Relaxed crystal structures

Hf3PbB (Pm-3m), relaxed in r2SCAN+rVV10:
{"group": "Pm-3m", "cell": {"a": 4.584}, "sites": [["Pb", "1a", 0, 0, 0], ["Hf", "3c", 0, 0.5, 0.5], ["B", "1b", 0.5, 0.5, 0.5]]}

Pa3PbB (Pm-3m), relaxed in r2SCAN+rVV10:
{"group": "Pm-3m", "cell": {"a": 4.883}, "sites": [["Pb", "1a", 0, 0, 0], ["Pa", "3c", 0, 0.5, 0.5], ["B", "1b", 0.5, 0.5, 0.5]]}

YPd3B (Pm-3m), relaxed in r2SCAN+rVV10:
{"group": "Pm-3m", "cell": {"a": 4.276}, "sites": [["Y", "1a", 0, 0, 0], ["Pd", "3c", 0, 0.5, 0.5], ["B", "1b", 0.5, 0.5, 0.5]]}

CaPt3B (Pm-3m), relaxed in r2SCAN+rVV10:
{"group": "Pm-3m", "cell": {"a": 4.267}, "sites": [["Ca", "1a", 0, 0, 0], ["Pt", "3c", 0, 0.5, 0.5], ["B", "1b", 0.5, 0.5, 0.5]]}

Th4B (Pm-3m), relaxed in r2SCAN+rVV10:
{"group": "Pm-3m", "cell": {"a": 5.244}, "sites": [["Th", "1a", 0, 0, 0], ["Th", "3c", 0, 0.5, 0.5], ["B", "1b", 0.5, 0.5, 0.5]]}

ThB (Fm-3m), relaxed in r2SCAN+rVV10:
{"group": "Fm-3m", "cell": {"a": 5.501}, "sites": [["Th", "4a", 0, 0, 0], ["B", "4b", 0.5, 0.5, 0.5]]}

SrIr3B (Pm-3m), relaxed in r2SCAN+rVV10:
{"group": "Pm-3m", "cell": {"a": 4.243}, "sites": [["Sr", "1a", 0, 0, 0], ["Ir", "3c", 0, 0.5, 0.5], ["B", "1b", 0.5, 0.5, 0.5]]}

AcRh3B (Pm-3m), relaxed in r2SCAN+rVV10:
{"group": "Pm-3m", "cell": {"a": 4.304}, "sites": [["Ac", "1a", 0, 0, 0], ["Rh", "3c", 0, 0.5, 0.5], ["B", "1b", 0.5, 0.5, 0.5]]}

AcIr3B (Pm-3m), relaxed in r2SCAN+rVV10:
{"group": "Pm-3m", "cell": {"a": 4.337}, "sites": [["Ac", "1a", 0, 0, 0], ["Ir", "3c", 0, 0.5, 0.5], ["B", "1b", 0.5, 0.5, 0.5]]}
